Relaxed surfaces of SbAsGa2 (I-42d)

Miller indices refer to the conventional cell with roughly a = 5.9 Å, c = 11.8 Å. A slab's termination, or an adsorbate's site, needn't be the most stable one. Unless it was free, the lattice is the bulk crystal's, which may come from another functional.

A (102) slab with O added as an adsorbate (8 As, 16 Ga, 1 O and 8 Sb atoms), relaxed in r2SCAN with the first 16 atoms held:
33
Lattice="5.904 0 0 0 16.6687 0 0 0 20.7361" pbc="T T F"
Sb 0.039 16.662 5.642
Sb 5.901 12.462 5.678
As 0.061 4.213 5.78
As 0.005 8.34 5.809
Ga 4.743 2.214 6.402
Ga 4.825 6.249 6.445
Ga 4.591 14.593 6.528
Ga 4.677 10.296 6.561
Ga 1.316 8.429 7.906
Ga 1.444 12.483 7.93
Ga 1.18 4.171 7.985
Ga 1.309 16.555 7.996
Sb 2.805 2.08 8.139
Sb 2.806 6.253 8.089
As 2.801 10.406 8.122
As 2.801 14.565 8.181
As 5.657 16.645 9.979
As 5.814 4.181 10.149
Sb 5.778 8.345 10.141
Sb 5.76 12.502 10.089
Ga 4.144 10.413 10.238
Ga 4.218 14.656 10.211
Ga 4.317 6.162 10.309
Ga 4.392 2.129 10.358
Ga 1.834 4.466 11.664
Ga 1.905 8.429 11.76
Ga 1.793 12.375 11.816
Ga 1.339 16.336 11.76
As 3.032 6.406 12.417
O 1.514 1.283 12.499
As 3.042 10.426 12.457
Sb 3.011 14.552 12.603
Sb 3.116 2.417 12.71

A (102) slab with O added as an adsorbate (8 As, 16 Ga, 1 O and 8 Sb atoms), relaxed in r2SCAN with the first 16 atoms held:
33
Lattice="5.904 0 0 0 16.6687 0 0 0 20.7361" pbc="T T F"
Sb 0.039 16.662 5.642
Sb 5.901 12.462 5.678
As 0.061 4.213 5.78
As 0.005 8.34 5.809
Ga 4.743 2.214 6.402
Ga 4.825 6.249 6.445
Ga 4.591 14.593 6.528
Ga 4.677 10.296 6.561
Ga 1.316 8.429 7.906
Ga 1.444 12.483 7.93
Ga 1.18 4.171 7.985
Ga 1.309 16.555 7.996
Sb 2.805 2.08 8.139
Sb 2.806 6.253 8.089
As 2.801 10.406 8.122
As 2.801 14.565 8.181
As 5.628 4.118 10.029
As 5.754 0.006 10.053
Sb 5.781 12.52 10.083
Sb 5.844 8.33 10.192
Ga 4.196 10.412 10.224
Ga 4.264 14.688 10.231
Ga 4.34 2.039 10.281
Ga 4.267 6.206 10.375
Ga 1.427 3.917 11.702
Ga 1.637 16.636 11.699
Ga 2.025 8.557 11.783
Ga 1.823 12.468 11.801
O 1.582 5.565 12.402
As 3.119 10.567 12.45
Sb 2.968 2.043 12.589
As 3.102 6.515 12.555
Sb 3.022 14.635 12.605

A (102) slab with O added as an adsorbate (8 As, 16 Ga, 1 O and 8 Sb atoms), relaxed in r2SCAN with the first 16 atoms held:
33
Lattice="5.904 0 0 0 16.6687 0 0 0 20.7361" pbc="T T F"
Sb 0.039 16.662 5.642
Sb 5.901 12.462 5.678
As 0.061 4.213 5.78
As 0.005 8.34 5.809
Ga 4.743 2.214 6.402
Ga 4.825 6.249 6.445
Ga 4.591 14.593 6.528
Ga 4.677 10.296 6.561
Ga 1.316 8.429 7.906
Ga 1.444 12.483 7.93
Ga 1.18 4.171 7.985
Ga 1.309 16.555 7.996
Sb 2.805 2.08 8.139
Sb 2.806 6.253 8.089
As 2.801 10.406 8.122
As 2.801 14.565 8.181
As 5.854 3.946 10.116
Sb 5.749 12.455 10.076
As 5.76 16.574 10.061
Ga 4.406 1.95 10.298
Ga 4.387 5.862 10.28
Sb 0.175 7.886 10.256
Ga 4.223 14.624 10.254
Ga 3.889 10.642 10.377
O 4.331 8.845 10.693
Ga 1.832 4.21 11.691
Ga 2.534 8.328 11.726
Ga 1.645 16.625 11.716
Ga 1.622 12.423 11.959
As 3.212 6.076 12.422
Sb 3.006 2.038 12.581
Sb 2.975 14.574 12.625
As 2.917 10.569 12.662

A (102) slab with S added as an adsorbate (8 As, 16 Ga, 1 S and 8 Sb atoms), relaxed in r2SCAN with the first 16 atoms held:
33
Lattice="5.904 0 0 0 16.6687 0 0 0 20.7361" pbc="T T F"
Sb 0.039 16.662 5.642
Sb 5.901 12.462 5.678
As 0.061 4.213 5.78
As 0.005 8.34 5.809
Ga 4.743 2.214 6.402
Ga 4.825 6.249 6.445
Ga 4.591 14.593 6.528
Ga 4.677 10.296 6.561
Ga 1.316 8.429 7.906
Ga 1.444 12.483 7.93
Ga 1.18 4.171 7.985
Ga 1.309 16.555 7.996
Sb 2.805 2.08 8.139
Sb 2.806 6.253 8.089
As 2.801 10.406 8.122
As 2.801 14.565 8.181
As 5.717 0.033 9.996
As 5.766 4.148 10.112
Sb 5.775 8.293 10.141
Ga 4.181 10.397 10.246
Sb 5.787 12.528 10.158
Ga 4.375 2.106 10.277
Ga 4.281 6.124 10.318
Ga 4.206 14.725 10.28
Ga 1.747 4.215 11.664
Ga 1.901 8.204 11.76
Ga 1.905 12.181 11.812
Ga 1.305 0.21 11.892
As 2.983 6.145 12.424
As 3.07 10.183 12.446
Sb 2.993 2.086 12.571
Sb 3.261 14.237 12.776
S 1.049 15.213 13.321

A (102) slab with S added as an adsorbate (8 As, 16 Ga, 1 S and 8 Sb atoms), relaxed in r2SCAN with the first 16 atoms held:
33
Lattice="5.904 0 0 0 16.6687 0 0 0 20.7361" pbc="T T F"
Sb 0.039 16.662 5.642
Sb 5.901 12.462 5.678
As 0.061 4.213 5.78
As 0.005 8.34 5.809
Ga 4.743 2.214 6.402
Ga 4.825 6.249 6.445
Ga 4.591 14.593 6.528
Ga 4.677 10.296 6.561
Ga 1.316 8.429 7.906
Ga 1.444 12.483 7.93
Ga 1.18 4.171 7.985
Ga 1.309 16.555 7.996
Sb 2.805 2.08 8.139
Sb 2.806 6.253 8.089
As 2.801 10.406 8.122
As 2.801 14.565 8.181
Sb 5.726 12.518 10.049
As 5.768 4.13 10.097
As 5.765 16.663 10.054
Sb 5.789 8.34 10.205
Ga 4.242 14.704 10.217
Ga 4.401 2.069 10.296
Ga 4.317 6.126 10.318
Ga 4.083 10.431 10.288
Ga 1.747 4.141 11.636
Ga 1.999 8.087 11.746
Ga 1.667 16.624 11.683
Ga 1.45 12.648 12.066
As 3.017 6.019 12.413
Sb 2.978 2.036 12.564
As 3.286 9.959 12.61
Sb 3.046 14.615 12.615
S 1.359 10.886 13.405

A (102) slab with S added as an adsorbate (8 As, 16 Ga, 1 S and 8 Sb atoms), relaxed in r2SCAN with the first 16 atoms held:
33
Lattice="5.904 0 0 0 16.6687 0 0 0 20.7361" pbc="T T F"
Sb 0.039 16.662 5.642
Sb 5.901 12.462 5.678
As 0.061 4.213 5.78
As 0.005 8.34 5.809
Ga 4.743 2.214 6.402
Ga 4.825 6.249 6.445
Ga 4.591 14.593 6.528
Ga 4.677 10.296 6.561
Ga 1.316 8.429 7.906
Ga 1.444 12.483 7.93
Ga 1.18 4.171 7.985
Ga 1.309 16.555 7.996
Sb 2.805 2.08 8.139
Sb 2.806 6.253 8.089
As 2.801 10.406 8.122
As 2.801 14.565 8.181
As 5.76 4.162 10.119
Sb 5.762 12.505 10.092
As 5.751 16.658 10.07
Sb 5.804 8.323 10.184
Ga 4.181 10.405 10.166
Ga 4.406 2.078 10.302
Ga 4.279 6.151 10.338
Ga 4.224 14.675 10.272
Ga 1.74 4.253 11.677
Ga 1.649 16.626 11.72
Ga 1.864 8.211 11.914
Ga 1.627 12.455 11.992
As 2.957 10.399 12.3
Sb 2.957 2.093 12.549
As 3.015 6.164 12.485
Sb 3.001 14.591 12.683
S 4.66 10.598 13.572

A (102) slab (8 As, 16 Ga and 8 Sb atoms), relaxed in r2SCAN with the first 16 atoms held:
32
Lattice="5.904 0 0 0 16.6687 0 0 0 20.7361" pbc="T T F"
Sb 0.039 16.662 5.642
Sb 5.901 12.462 5.678
As 0.061 4.213 5.78
As 0.005 8.34 5.809
Ga 4.743 2.214 6.402
Ga 4.825 6.249 6.445
Ga 4.591 14.593 6.528
Ga 4.677 10.296 6.561
Ga 1.316 8.429 7.906
Ga 1.444 12.483 7.93
Ga 1.18 4.171 7.985
Ga 1.309 16.555 7.996
Sb 2.805 2.08 8.139
Sb 2.806 6.253 8.089
As 2.801 10.406 8.122
As 2.801 14.565 8.181
As 5.759 -0.001 10.057
As 5.75 4.158 10.113
Sb 5.754 8.312 10.146
Sb 5.758 12.488 10.098
Ga 4.135 10.397 10.247
Ga 4.263 14.676 10.237
Ga 4.4 2.078 10.299
Ga 4.268 6.137 10.326
Ga 1.725 4.269 11.669
Ga 1.651 16.639 11.706
Ga 1.87 8.317 11.786
Ga 1.793 12.349 11.835
As 2.952 6.228 12.42
As 3.015 10.348 12.449
Sb 2.948 2.106 12.551
Sb 2.997 14.565 12.592
